Relaxed structures from a DFT study of these cases:
- (cyclopentadienyl)tris(dimethylamido)hafnium adsorbed on a full inhibitor layer of hexafluoroacetylacetone (enol) (bound by Hhfac → C5HO2F6* + ½ H2; 2.5 per nm²) on bare Ru(0001)
- the reaction HfCp(NMe2)3 → C11H22HfN3* + H* (by C-H scission; HfCp(NMe2)3 = (cyclopentadienyl)tris(dimethylamido)hafnium) at a full inhibitor layer of hexafluoroacetylacetone (enol) (bound by Hhfac → C5HO2F6* + ½ H2; 2.5 per nm²) on bare Ru(0001)
- the reaction HfCp(NMe2)3 → Hf(C5H5)(NMe2)2* + NMe2* (HfCp(NMe2)3 = (cyclopentadienyl)tris(dimethylamido)hafnium) at a full inhibitor layer of hexafluoroacetylacetone (enol) (bound by Hhfac → C5HO2F6* + ½ H2; 2.5 per nm²) on bare Ru(0001)
- the reaction [C5HF6O2]* + HfCp(NMe2)3 → NMe2* + [C5HF6O2]Hf(C5H5)(NMe2)2* (HfCp(NMe2)3 = (cyclopentadienyl)tris(dimethylamido)hafnium) at a full inhibitor layer of hexafluoroacetylacetone (enol) (bound by Hhfac → C5HO2F6* + ½ H2; 2.5 per nm²) on bare Ru(0001)
- (cyclopentadienyl)tris(dimethylamido)hafnium adsorbed on a full inhibitor layer of hexafluoroacetylacetone (enol) (bound by Hhfac → C5HO2F6* + ½ H2; 2.5 per nm²), less one molecule per cell, on bare Ru(0001)
- the reaction HfCp(NMe2)3 → C11H22HfN3* + H* (by C-H scission; HfCp(NMe2)3 = (cyclopentadienyl)tris(dimethylamido)hafnium) at a full inhibitor layer of hexafluoroacetylacetone (enol) (bound by Hhfac → C5HO2F6* + ½ H2; 2.5 per nm²), less one molecule per cell, on bare Ru(0001)

They can include metastable forms and reference structures, such as a clean host or a free molecule. Learned potentials proposed many of the starting structures, and made any amorphous part.

A slab (C31F24H27HfN3O8Ru100), relaxed in r2SCAN+rVV10 with the first 50 atoms held:
194
Lattice="13.485 0 0 -6.7425 11.6784 0 0 0 30" pbc="T T F"
Ru 0 1.557 6
Ru 2.697 1.557 6
Ru 5.394 1.557 6
Ru 8.091 1.557 6
Ru 10.788 1.557 6
Ru -1.349 3.893 6
Ru 1.348 3.893 6
Ru 4.045 3.893 6
Ru 6.742 3.893 6
Ru 9.439 3.893 6
Ru -2.697 6.229 6
Ru 0 6.229 6
Ru 2.697 6.229 6
Ru 5.394 6.229 6
Ru 8.091 6.229 6
Ru -4.046 8.564 6
Ru -1.349 8.564 6
Ru 1.348 8.564 6
Ru 4.045 8.564 6
Ru 6.742 8.564 6
Ru -5.394 10.9 6
Ru -2.697 10.9 6
Ru 0 10.9 6
Ru 2.697 10.9 6
Ru 5.394 10.9 6
Ru 1.348 0.779 8.126
Ru 4.045 0.779 8.126
Ru 6.742 0.779 8.126
Ru 9.439 0.779 8.126
Ru 12.136 0.779 8.126
Ru 0 3.114 8.126
Ru 2.697 3.114 8.126
Ru 5.394 3.114 8.126
Ru 8.091 3.114 8.126
Ru 10.788 3.114 8.126
Ru -1.349 5.45 8.126
Ru 1.348 5.45 8.126
Ru 4.045 5.45 8.126
Ru 6.742 5.45 8.126
Ru 9.439 5.45 8.126
Ru -2.697 7.786 8.126
Ru 0 7.786 8.126
Ru 2.697 7.786 8.126
Ru 5.394 7.786 8.126
Ru 8.091 7.786 8.126
Ru -4.046 10.121 8.126
Ru -1.349 10.121 8.126
Ru 1.348 10.121 8.126
Ru 4.045 10.121 8.126
Ru 6.742 10.121 8.126
Ru 8.093 1.555 10.225
Ru 1.35 3.873 10.223
Ru 6.744 3.88 10.223
Ru -0.012 6.245 10.226
Ru 2.71 6.238 10.226
Ru 5.402 6.221 10.226
Ru 8.099 6.234 10.242
Ru 1.335 8.562 10.245
Ru 4.049 8.586 10.247
Ru 6.755 8.565 10.245
Ru -5.392 10.891 10.248
Ru 5.389 1.541 10.266
Ru 10.801 1.548 10.267
Ru -0.008 1.556 10.262
Ru 2.713 1.558 10.253
Ru -1.352 3.883 10.253
Ru 4.034 3.897 10.263
Ru 9.437 3.899 10.264
Ru -2.707 6.24 10.253
Ru -4.048 8.57 10.261
Ru -1.337 8.565 10.277
Ru -2.699 10.892 10.251
Ru -0.025 10.899 10.263
Ru 2.694 10.908 10.261
Ru 5.396 10.919 10.26
Ru 1.374 5.429 12.239
Ru 4.061 0.744 12.314
Ru 1.362 0.782 12.292
Ru 6.758 0.793 12.304
Ru 9.422 0.782 12.28
Ru 2.718 3.142 12.303
Ru 5.373 3.111 12.289
Ru 8.064 3.085 12.28
Ru 10.781 3.1 12.333
Ru -0.028 3.183 12.331
Ru -1.322 5.413 12.271
Ru 6.738 5.413 12.275
Ru 4.075 5.496 12.337
Ru 9.426 5.453 12.312
Ru -2.684 7.81 12.297
Ru 2.676 7.802 12.274
Ru 5.372 7.761 12.259
Ru -4.046 10.123 12.299
Ru -1.381 10.14 12.303
Ru 1.316 10.134 12.28
Ru 6.718 10.107 12.335
Ru 4.05 10.156 12.316
Ru 12.216 0.771 12.39
Ru 8.092 7.735 12.45
Ru 0.006 7.788 12.461
H 4.05 2.309 13.352
O 8.06 1.56 14.031
O -0.424 4.578 13.998
O 4.948 6.613 13.991
C 0.671 5.428 14.228
C 6.214 6.041 14.24
O 2.402 7.848 14.25
C 13.225 0.398 14.315
O 1.055 0.794 14.256
O 9.226 5.674 14.322
O 10.54 3.298 14.39
C 7.244 7.105 14.434
C 1.088 7.936 14.443
O 4.102 10.044 14.397
C 0.203 6.824 14.453
C 8.645 6.864 14.468
C 6.441 10.527 14.475
F 1.288 10.278 14.727
F -2.712 7.822 14.858
H 6.906 8.001 14.942
H -0.725 6.927 15.005
C 5.205 10.004 14.981
F 1.862 3.562 15.092
F 5.368 3.964 15.106
H 7.288 10.234 15.087
H 3.591 1.75 15.256
C 8.093 1.754 15.316
C -3.996 7.783 15.315
F -4.43 9.055 15.343
C 0.769 9.137 15.302
F 6.032 0.559 15.396
C 1.494 4.845 15.352
C 6.066 5.094 15.416
C 12.662 1.087 15.549
F -0.62 2.4 15.534
C 10.042 3.294 15.524
F -0.537 9.362 15.503
H -3.952 11.428 15.498
F 2.61 5.524 15.626
F 11.347 0.861 15.731
F 7.241 4.702 15.913
C 8.971 2.52 16.023
C 6.998 1.093 16.149
F -2.013 5.127 16.126
C 3.567 1.92 16.332
F 5.386 5.661 16.439
F 4.438 8.246 16.396
C 5.105 9.393 16.399
F 0.777 4.792 16.506
F 1.349 9.04 16.503
C 10.671 4.196 16.612
F -3.922 7.381 16.593
C -3.815 11.358 16.578
F -0.208 0.625 16.686
H 3.837 2.901 16.705
H -3.003 10.666 16.808
F 7.494 0.12 16.938
F 6.325 9.163 16.939
F 6.409 1.982 16.986
H -4.737 10.983 17.025
N 3.243 0.991 17.138
H 8.773 2.614 17.082
F 4.463 10.24 17.222
F 9.71 4.799 17.338
F 11.379 3.445 17.492
H 2.984 4.522 17.996
H 1.819 3.216 18.22
H -1.132 11.219 18.351
C 2.484 3.911 18.757
H 6.516 11.119 18.9
H -0.701 1.832 19.193
Hf 3.085 1.256 19.332
H 1.835 4.569 19.348
H -5.392 10.472 19.348
C -1.611 11.46 19.288
H 4.935 4.685 19.476
H -3.124 9.838 19.499
N 1.124 0.878 19.646
N 3.451 3.2 19.588
C -6.154 11.203 19.627
H 6.206 1.617 19.924
C -2.663 10.73 19.898
C 0.067 1.821 19.975
C 5.459 0.865 20.13
H 0.457 2.833 20.085
C 4.372 4.112 20.225
H 6.934 10.918 20.612
H 5.081 3.571 20.85
H -0.418 1.544 20.92
H 3.837 4.834 20.855
C -2.994 11.37 21.115
C 4.597 0.822 21.252
H -3.761 11.062 21.808
H 4.584 1.523 22.073

A slab (C26F18H26HfN3O6Ru100), relaxed in r2SCAN+rVV10 with the first 50 atoms held:
180
Lattice="13.485 0 0 -6.7425 11.6784 0 0 0 27.5" pbc="T T F"
Ru 0 1.557 6
Ru 2.697 1.557 6
Ru 5.394 1.557 6
Ru 8.091 1.557 6
Ru 10.788 1.557 6
Ru -1.349 3.893 6
Ru 1.348 3.893 6
Ru 4.045 3.893 6
Ru 6.742 3.893 6
Ru 9.439 3.893 6
Ru -2.697 6.229 6
Ru 0 6.229 6
Ru 2.697 6.229 6
Ru 5.394 6.229 6
Ru 8.091 6.229 6
Ru -4.046 8.564 6
Ru -1.349 8.564 6
Ru 1.348 8.564 6
Ru 4.045 8.564 6
Ru 6.742 8.564 6
Ru -5.394 10.9 6
Ru -2.697 10.9 6
Ru 0 10.9 6
Ru 2.697 10.9 6
Ru 5.394 10.9 6
Ru 1.348 0.779 8.126
Ru 4.045 0.779 8.126
Ru 6.742 0.779 8.126
Ru 9.439 0.779 8.126
Ru 12.136 0.779 8.126
Ru 0 3.114 8.126
Ru 2.697 3.114 8.126
Ru 5.394 3.114 8.126
Ru 8.091 3.114 8.126
Ru 10.788 3.114 8.126
Ru -1.349 5.45 8.126
Ru 1.348 5.45 8.126
Ru 4.045 5.45 8.126
Ru 6.742 5.45 8.126
Ru 9.439 5.45 8.126
Ru -2.697 7.786 8.126
Ru 0 7.786 8.126
Ru 2.697 7.786 8.126
Ru 5.394 7.786 8.126
Ru 8.091 7.786 8.126
Ru -4.046 10.121 8.126
Ru -1.349 10.121 8.126
Ru 1.348 10.121 8.126
Ru 4.045 10.121 8.126
Ru 6.742 10.121 8.126
Ru 8.085 1.547 10.224
Ru -0.012 1.559 10.243
Ru 1.354 3.866 10.237
Ru 6.728 3.877 10.226
Ru 9.445 3.896 10.246
Ru -0.015 6.24 10.232
Ru 2.709 6.232 10.227
Ru 5.403 6.226 10.23
Ru 8.086 6.235 10.236
Ru -4.05 8.555 10.24
Ru 1.336 8.554 10.241
Ru 4.05 8.576 10.242
Ru -5.39 10.895 10.235
Ru -2.697 10.909 10.244
Ru 5.385 1.548 10.27
Ru 2.714 1.568 10.261
Ru 10.781 1.555 10.265
Ru -1.354 3.884 10.269
Ru 4.045 3.898 10.267
Ru -2.695 6.235 10.252
Ru -1.345 8.56 10.263
Ru 6.756 8.587 10.264
Ru -0.008 10.901 10.265
Ru 2.697 10.901 10.268
Ru 5.403 10.902 10.251
Ru 1.357 5.429 12.247
Ru 1.394 0.818 12.304
Ru 6.722 0.768 12.302
Ru 9.424 0.752 12.336
Ru 12.171 0.761 12.296
Ru 2.727 3.145 12.311
Ru 5.359 3.089 12.292
Ru 8.072 3.108 12.273
Ru -0.006 3.17 12.347
Ru -1.328 5.397 12.3
Ru 6.735 5.419 12.287
Ru 4.084 5.499 12.343
Ru 9.428 5.475 12.281
Ru -2.68 7.788 12.286
Ru 2.664 7.793 12.277
Ru 5.361 7.784 12.265
Ru -3.994 10.144 12.27
Ru -1.326 10.124 12.281
Ru 1.327 10.118 12.28
Ru 4.056 10.105 12.283
Ru 4.032 0.72 12.387
Ru 10.76 3.081 12.368
Ru 8.096 7.749 12.426
Ru 6.74 10.123 12.439
Ru -0.017 7.791 12.47
O 4.965 6.667 13.976
O -3.596 11.224 14.031
O -0.431 4.535 14.055
C 0.652 5.428 14.242
O 2.327 7.919 14.243
C 1.865 0.097 14.27
O 12.42 0.452 14.26
O 9.246 5.8 14.258
C 6.239 6.112 14.254
C 8.32 1.459 14.376
C 8.345 2.912 14.419
C 0.152 6.814 14.448
C 7.267 7.186 14.42
C 1.005 7.96 14.437
C -5.889 10.687 14.387
C 8.661 6.964 14.501
C 6.203 10.925 14.459
H 7.417 0.872 14.557
C 9.668 0.966 14.562
C 9.742 3.294 14.587
C 10.536 2.14 14.654
H 7.509 3.488 14.77
F 4.156 9.76 14.835
F 2.304 3.843 14.921
H 10.072 4.277 14.865
F -2.782 8.102 14.892
H 6.92 8.072 14.921
H -5.538 9.802 14.887
F 1.287 10.252 14.949
H 3.187 11.65 14.875
H 11.57 2.119 14.961
H -0.786 6.906 14.994
F 5.446 4.101 15.305
C 1.562 4.903 15.339
C 0.655 9.104 15.361
C 5.313 10.182 15.438
C 6.055 5.294 15.523
C -3.943 7.705 15.492
F -0.644 9.399 15.453
C 1.965 0.9 15.558
F 3.098 1.614 15.616
F 0.923 1.717 15.76
F 2.422 5.811 15.795
F 5.839 9.12 16.05
F 7.238 5.04 16.129
F -4.468 8.777 16.086
H 5.488 1.311 16.291
H -1.826 4.167 16.301
F 0.847 4.467 16.4
F 5.306 5.944 16.425
F 4.928 11.02 16.409
H 6.886 0.244 16.483
F -3.581 6.868 16.479
F 2.001 0.06 16.63
F 1.102 8.866 16.603
Hf 9.041 2.105 16.872
C 6.283 1.007 16.986
C -2.123 4.276 17.344
N 7.091 2.14 17.41
N 10.092 3.633 17.613
H -2.162 5.345 17.576
H 5.38 3.334 17.709
H 5.807 0.508 17.842
H -1.325 3.838 17.961
H 1.404 11.049 17.978
N 9.817 0.659 18.052
C 6.306 3.049 18.222
H 2.954 10.236 18.21
H 11.67 1.61 18.398
H 6.858 3.964 18.437
C 2.376 11.135 18.462
H 4.92 11.551 18.711
C 11.066 0.789 18.784
C 9.652 3.863 18.983
H 9.318 4.898 19.13
H 6.022 2.582 19.176
H 8.811 3.206 19.245
H 2.209 11.127 19.549
H 10.456 3.649 19.698
H 10.877 0.968 19.853

A slab (C26F18H26HfN3O6Ru100), relaxed in r2SCAN+rVV10 with the first 50 atoms held:
180
Lattice="13.485 0 0 -6.7425 11.6784 0 0 0 27.5" pbc="T T F"
Ru 0 1.557 6
Ru 2.697 1.557 6
Ru 5.394 1.557 6
Ru 8.091 1.557 6
Ru 10.788 1.557 6
Ru -1.349 3.893 6
Ru 1.348 3.893 6
Ru 4.045 3.893 6
Ru 6.742 3.893 6
Ru 9.439 3.893 6
Ru -2.697 6.229 6
Ru 0 6.229 6
Ru 2.697 6.229 6
Ru 5.394 6.229 6
Ru 8.091 6.229 6
Ru -4.046 8.564 6
Ru -1.349 8.564 6
Ru 1.348 8.564 6
Ru 4.045 8.564 6
Ru 6.742 8.564 6
Ru -5.394 10.9 6
Ru -2.697 10.9 6
Ru 0 10.9 6
Ru 2.697 10.9 6
Ru 5.394 10.9 6
Ru 1.348 0.779 8.126
Ru 4.045 0.779 8.126
Ru 6.742 0.779 8.126
Ru 9.439 0.779 8.126
Ru 12.136 0.779 8.126
Ru 0 3.114 8.126
Ru 2.697 3.114 8.126
Ru 5.394 3.114 8.126
Ru 8.091 3.114 8.126
Ru 10.788 3.114 8.126
Ru -1.349 5.45 8.126
Ru 1.348 5.45 8.126
Ru 4.045 5.45 8.126
Ru 6.742 5.45 8.126
Ru 9.439 5.45 8.126
Ru -2.697 7.786 8.126
Ru 0 7.786 8.126
Ru 2.697 7.786 8.126
Ru 5.394 7.786 8.126
Ru 8.091 7.786 8.126
Ru -4.046 10.121 8.126
Ru -1.349 10.121 8.126
Ru 1.348 10.121 8.126
Ru 4.045 10.121 8.126
Ru 6.742 10.121 8.126
Ru -0.01 1.56 10.24
Ru 8.087 1.55 10.23
Ru 10.784 1.557 10.242
Ru 1.355 3.867 10.228
Ru 6.73 3.88 10.235
Ru -0.017 6.229 10.213
Ru 2.721 6.239 10.238
Ru 5.411 6.229 10.237
Ru -4.059 8.555 10.247
Ru 1.332 8.55 10.233
Ru 4.052 8.577 10.248
Ru -5.394 10.886 10.242
Ru -2.704 10.909 10.25
Ru 2.711 1.573 10.258
Ru 5.381 1.554 10.271
Ru -1.346 3.887 10.261
Ru 4.048 3.907 10.271
Ru 9.437 3.896 10.251
Ru -2.699 6.235 10.263
Ru 8.09 6.235 10.251
Ru -1.355 8.562 10.262
Ru 6.758 8.594 10.28
Ru 0.004 10.905 10.271
Ru 2.688 10.894 10.253
Ru 5.405 10.913 10.257
Ru 1.38 5.453 12.227
Ru 1.381 0.827 12.288
Ru 6.754 0.773 12.315
Ru 9.421 0.78 12.33
Ru 12.147 0.805 12.302
Ru 5.351 3.112 12.3
Ru 8.088 3.107 12.312
Ru 10.789 3.097 12.269
Ru 0.011 3.17 12.35
Ru 2.735 3.152 12.299
Ru -1.331 5.383 12.302
Ru 6.729 5.424 12.308
Ru 9.439 5.438 12.307
Ru 4.097 5.514 12.345
Ru -2.706 7.792 12.28
Ru 2.656 7.819 12.294
Ru 5.365 7.794 12.267
Ru -4.013 10.149 12.282
Ru -1.342 10.119 12.284
Ru 1.374 10.052 12.297
Ru 4.065 10.122 12.277
Ru 3.996 0.725 12.368
Ru -0.072 7.782 12.397
Ru 8.1 7.726 12.48
Ru 6.727 10.165 12.475
O -0.262 4.573 14.043
O 4.984 6.735 14.005
O -3.683 11.238 14.044
O 1.918 8.589 14.139
C 0.758 5.538 14.21
C 1.8 0.167 14.274
O 12.296 0.64 14.308
O 9.247 5.628 14.339
C 6.243 6.128 14.275
C 8.619 0.448 14.445
C 7.2 0.816 14.445
C 7.145 2.252 14.446
C 0.116 6.863 14.383
C 0.655 8.184 14.416
C 9.406 1.636 14.461
C 8.485 2.778 14.498
C 8.71 6.848 14.501
C 7.321 7.151 14.467
C -6.011 10.818 14.453
C 6.09 11.118 14.513
H 8.755 3.833 14.602
H 6.246 2.796 14.703
F -2.696 7.974 14.679
F 4.046 9.904 14.72
H 10.435 1.658 14.794
H 2.235 11.169 14.787
H 6.433 0.234 14.931
H -0.837 6.779 14.898
F -1.01 9.915 14.878
H 7.027 8.044 14.999
H -5.708 9.932 14.989
F 2.422 4.063 15.061
C 1.706 5.171 15.325
C -3.843 7.656 15.375
C -0.046 9.107 15.429
C 5.167 10.303 15.402
C 1.958 1.041 15.505
F 3.121 1.713 15.496
H -1.479 3.032 15.511
F 5.071 4.392 15.455
C 5.962 5.372 15.548
H 10.838 4.356 15.649
F 2.575 6.162 15.573
F 0.956 1.916 15.668
F -4.32 8.797 15.864
F 5.697 9.204 15.94
F 7.143 4.765 16.039
F 0.834 9.921 16.022
C -2.011 3.667 16.231
F -3.418 6.931 16.42
F -0.666 8.439 16.411
F 4.707 11.05 16.417
F 1.048 4.93 16.485
F 5.567 6.172 16.54
F 1.979 0.274 16.63
H -1.262 4.285 16.738
H 8.456 0.681 16.881
Hf 8.809 3.474 17.102
N 10.691 2.873 17.169
H 12.2 1.423 17.366
H 6.846 0.405 17.563
C 7.85 0.786 17.787
C 11.513 2.008 17.984
N 7.815 2.17 18.233
N 8.951 5.023 18.366
H 6.859 5.342 18.441
H 7.83 6.821 18.432
H 8.298 0.136 18.551
H 10.889 1.327 18.563
H -1.362 2.6 18.681
H -2.454 4.985 18.672
C 7.79 5.785 18.796
H -3.2 6.579 18.877
C 10.146 5.503 19.038
H 6.088 1.989 19.428
C 7.135 2.31 19.504
H 7.155 3.347 19.838
H 7.737 5.822 19.892
H 10.076 5.34 20.122
H 7.615 1.692 20.274

A slab (C15F18H3O6Ru100), relaxed in r2SCAN+rVV10 with the first 50 atoms held:
142
Lattice="13.485 0 0 -6.7425 11.6784 0 0 0 25" pbc="T T F"
Ru 0 1.557 6
Ru 2.697 1.557 6
Ru 5.394 1.557 6
Ru 8.091 1.557 6
Ru 10.788 1.557 6
Ru -1.349 3.893 6
Ru 1.348 3.893 6
Ru 4.045 3.893 6
Ru 6.742 3.893 6
Ru 9.439 3.893 6
Ru -2.697 6.229 6
Ru 0 6.229 6
Ru 2.697 6.229 6
Ru 5.394 6.229 6
Ru 8.091 6.229 6
Ru -4.046 8.564 6
Ru -1.349 8.564 6
Ru 1.348 8.564 6
Ru 4.045 8.564 6
Ru 6.742 8.564 6
Ru -5.394 10.9 6
Ru -2.697 10.9 6
Ru 0 10.9 6
Ru 2.697 10.9 6
Ru 5.394 10.9 6
Ru 1.348 0.779 8.126
Ru 4.045 0.779 8.126
Ru 6.742 0.779 8.126
Ru 9.439 0.779 8.126
Ru 12.136 0.779 8.126
Ru 0 3.114 8.126
Ru 2.697 3.114 8.126
Ru 5.394 3.114 8.126
Ru 8.091 3.114 8.126
Ru 10.788 3.114 8.126
Ru -1.349 5.45 8.126
Ru 1.348 5.45 8.126
Ru 4.045 5.45 8.126
Ru 6.742 5.45 8.126
Ru 9.439 5.45 8.126
Ru -2.697 7.786 8.126
Ru 0 7.786 8.126
Ru 2.697 7.786 8.126
Ru 5.394 7.786 8.126
Ru 8.091 7.786 8.126
Ru -4.046 10.121 8.126
Ru -1.349 10.121 8.126
Ru 1.348 10.121 8.126
Ru 4.045 10.121 8.126
Ru 6.742 10.121 8.126
Ru -0.019 1.562 10.23
Ru 2.716 1.576 10.24
Ru -1.354 3.899 10.245
Ru 1.351 3.881 10.224
Ru 6.736 3.867 10.221
Ru 9.438 3.897 10.247
Ru 0.002 6.229 10.244
Ru 5.394 6.234 10.226
Ru 8.099 6.235 10.237
Ru 1.333 8.558 10.22
Ru -5.397 10.878 10.24
Ru 5.388 1.547 10.278
Ru 8.09 1.553 10.262
Ru 10.775 1.559 10.25
Ru 4.039 3.903 10.26
Ru -2.69 6.233 10.264
Ru 2.692 6.219 10.279
Ru -4.061 8.554 10.26
Ru -1.356 8.572 10.266
Ru 4.052 8.566 10.264
Ru 6.749 8.587 10.304
Ru -2.707 10.913 10.254
Ru 0.003 10.911 10.261
Ru 2.69 10.902 10.252
Ru 5.404 10.908 10.268
Ru 6.746 5.405 12.235
Ru 1.38 0.816 12.25
Ru 6.767 0.793 12.303
Ru 9.405 0.8 12.288
Ru 12.142 0.821 12.293
Ru 0.008 3.107 12.285
Ru 5.393 3.085 12.309
Ru 8.101 3.086 12.284
Ru 10.758 3.096 12.279
Ru 2.725 3.152 12.292
Ru -1.33 5.419 12.31
Ru 9.454 5.429 12.301
Ru 4.092 5.493 12.344
Ru -2.711 7.793 12.295
Ru 2.652 7.829 12.292
Ru 5.367 7.769 12.313
Ru -1.345 10.145 12.286
Ru 1.401 10.098 12.311
Ru 4.058 10.123 12.289
Ru -4.016 10.152 12.293
Ru 4.004 0.732 12.357
Ru 1.366 5.47 12.391
Ru -0.069 7.827 12.385
Ru 8.082 7.715 12.451
Ru 6.734 10.172 12.469
O 0.026 4.901 14.005
O 5.01 6.513 14.021
O -3.698 11.29 14.044
O 1.944 8.841 14.071
C 1.796 0.235 14.24
C 6.272 5.908 14.215
O 12.311 0.744 14.292
O 9.32 5.564 14.307
C 0.851 5.944 14.356
C 0.668 8.525 14.371
C 7.313 6.941 14.501
C 0.119 7.218 14.463
C -6.021 10.908 14.477
C 6.089 11.227 14.517
C 8.7 6.696 14.572
F -1.199 10.061 14.694
F 3.93 10.294 14.736
F 5.298 3.804 14.827
F -2.786 7.964 14.792
H -0.816 7.143 15.01
H 6.964 7.815 15.033
H -5.722 10.016 15.012
F 3.076 2.018 15.117
C -0.011 9.605 15.235
C 1.966 1.278 15.333
F 2.552 4.548 15.284
C 6.136 4.805 15.253
F 0.93 2.119 15.429
C 5.14 10.412 15.372
F 0.763 10.673 15.392
F 7.302 4.225 15.543
C 1.783 5.62 15.512
C -3.918 7.561 15.469
F 5.548 9.174 15.661
F 2.583 6.66 15.775
F -4.496 8.668 15.933
F 5.606 5.263 16.395
F -0.332 9.139 16.441
F 2.122 0.692 16.537
F -3.483 6.86 16.514
F 4.894 11.039 16.52
F 1.064 5.367 16.622

A slab (C26F18H26HfN3O6Ru100), relaxed in r2SCAN+rVV10 with the first 50 atoms held:
180
Lattice="13.485 0 0 -6.7425 11.6784 0 0 0 27.5" pbc="T T F"
Ru 0 1.557 6
Ru 2.697 1.557 6
Ru 5.394 1.557 6
Ru 8.091 1.557 6
Ru 10.788 1.557 6
Ru -1.349 3.893 6
Ru 1.348 3.893 6
Ru 4.045 3.893 6
Ru 6.742 3.893 6
Ru 9.439 3.893 6
Ru -2.697 6.229 6
Ru 0 6.229 6
Ru 2.697 6.229 6
Ru 5.394 6.229 6
Ru 8.091 6.229 6
Ru -4.046 8.564 6
Ru -1.349 8.564 6
Ru 1.348 8.564 6
Ru 4.045 8.564 6
Ru 6.742 8.564 6
Ru -5.394 10.9 6
Ru -2.697 10.9 6
Ru 0 10.9 6
Ru 2.697 10.9 6
Ru 5.394 10.9 6
Ru 1.348 0.779 8.126
Ru 4.045 0.779 8.126
Ru 6.742 0.779 8.126
Ru 9.439 0.779 8.126
Ru 12.136 0.779 8.126
Ru 0 3.114 8.126
Ru 2.697 3.114 8.126
Ru 5.394 3.114 8.126
Ru 8.091 3.114 8.126
Ru 10.788 3.114 8.126
Ru -1.349 5.45 8.126
Ru 1.348 5.45 8.126
Ru 4.045 5.45 8.126
Ru 6.742 5.45 8.126
Ru 9.439 5.45 8.126
Ru -2.697 7.786 8.126
Ru 0 7.786 8.126
Ru 2.697 7.786 8.126
Ru 5.394 7.786 8.126
Ru 8.091 7.786 8.126
Ru -4.046 10.121 8.126
Ru -1.349 10.121 8.126
Ru 1.348 10.121 8.126
Ru 4.045 10.121 8.126
Ru 6.742 10.121 8.126
Ru -0.013 1.556 10.245
Ru -1.338 3.895 10.234
Ru 1.355 3.869 10.233
Ru 6.725 3.866 10.215
Ru 9.441 3.897 10.244
Ru -0.013 6.244 10.227
Ru 2.712 6.239 10.229
Ru 5.4 6.231 10.226
Ru 8.095 6.236 10.237
Ru 1.339 8.559 10.243
Ru -5.4 10.892 10.245
Ru -2.702 10.906 10.249
Ru 2.69 10.897 10.247
Ru 5.379 1.545 10.273
Ru 2.71 1.567 10.262
Ru 8.088 1.554 10.254
Ru 10.783 1.561 10.252
Ru 4.047 3.9 10.263
Ru -2.696 6.238 10.255
Ru -4.056 8.55 10.251
Ru -1.34 8.56 10.266
Ru 4.056 8.58 10.256
Ru 6.757 8.586 10.294
Ru -0.01 10.903 10.26
Ru 5.398 10.909 10.263
Ru 1.361 5.435 12.235
Ru 1.381 0.817 12.308
Ru 6.735 0.785 12.3
Ru 9.405 0.786 12.294
Ru 12.132 0.798 12.314
Ru 2.722 3.144 12.308
Ru 5.382 3.073 12.299
Ru 8.065 3.098 12.29
Ru 10.775 3.106 12.285
Ru -0.012 3.17 12.34
Ru -1.33 5.392 12.296
Ru 6.751 5.397 12.25
Ru 9.443 5.432 12.295
Ru 4.094 5.499 12.337
Ru -2.682 7.79 12.291
Ru 2.671 7.807 12.29
Ru 5.372 7.773 12.299
Ru -4.016 10.139 12.273
Ru -1.325 10.127 12.282
Ru 4.037 10.129 12.292
Ru 1.321 10.16 12.287
Ru 4.023 0.701 12.387
Ru 8.099 7.708 12.46
Ru -0.002 7.8 12.48
Ru 6.712 10.15 12.47
H 9.435 2.4 13.365
O -0.4 4.526 14.043
O 5.03 6.563 14.016
O -3.692 11.164 14.049
C 0.685 5.414 14.23
C 6.292 5.959 14.223
C 1.798 0.096 14.289
O 12.293 0.624 14.323
O 9.331 5.564 14.312
O 2.347 7.936 14.265
C 0.186 6.797 14.45
C -6.032 10.761 14.439
C 8.737 6.724 14.544
C 7.348 6.987 14.481
C 1.026 7.95 14.462
C 6.071 11.086 14.494
H 8.958 0.511 14.639
F -2.725 7.96 14.754
F 3.908 10.177 14.82
F 2.325 3.809 14.88
F 5.221 3.98 15.046
H -0.755 6.874 14.99
H 7.017 7.865 15.017
H 7.734 9.859 14.965
F 1.194 10.251 14.982
H 6.81 0.952 15.176
C 1.605 4.881 15.309
C 6.137 4.937 15.329
C -3.859 7.581 15.425
C 0.652 9.073 15.403
C 5.147 10.288 15.387
C 9.297 1.038 15.535
C 1.962 0.909 15.558
F 3.127 1.572 15.596
F 7.286 4.301 15.622
F -0.658 9.284 15.559
H 10.364 1.21 15.654
F 2.488 5.776 15.749
F 5.539 9.061 15.713
F 0.959 1.772 15.756
H 11.427 3.315 15.846
F -4.409 8.692 15.912
C 7.035 1.165 16.227
N 8.463 1.414 16.424
H 9.853 3.865 16.448
F 0.904 4.457 16.386
H 6.471 2.043 16.54
F 5.716 5.522 16.477
F -3.422 6.871 16.48
F 1.972 0.087 16.649
F 1.167 8.86 16.632
F 4.945 10.952 16.552
C 10.912 3.73 16.724
H 6.73 0.31 16.835
H -2.17 4.733 16.905
H -0.443 2.271 17.491
N 11.066 2.869 17.897
H 7.827 5.779 17.998
H 2.336 10.697 18.162
Hf 9.245 2.216 18.345
C -1.034 2.728 18.289
H 9.485 5.328 18.43
H -0.591 3.709 18.5
H 5.993 4.178 18.512
N 8.06 3.807 18.716
C 8.439 5.209 18.708
C 2.467 11.435 18.94
H 4.674 11.651 19.044
H -0.951 2.113 19.183
H 6.393 2.592 19.174
C 6.688 3.645 19.17
C 10.442 0.25 19.415
H 7.111 0.23 19.536
C 8.171 0.402 19.662
H 8.298 5.657 19.702
H 6.553 4.038 20.188
C 10.171 1.214 20.418
C 8.764 1.299 20.581
H 10.904 1.785 20.967
H 8.241 1.943 21.271
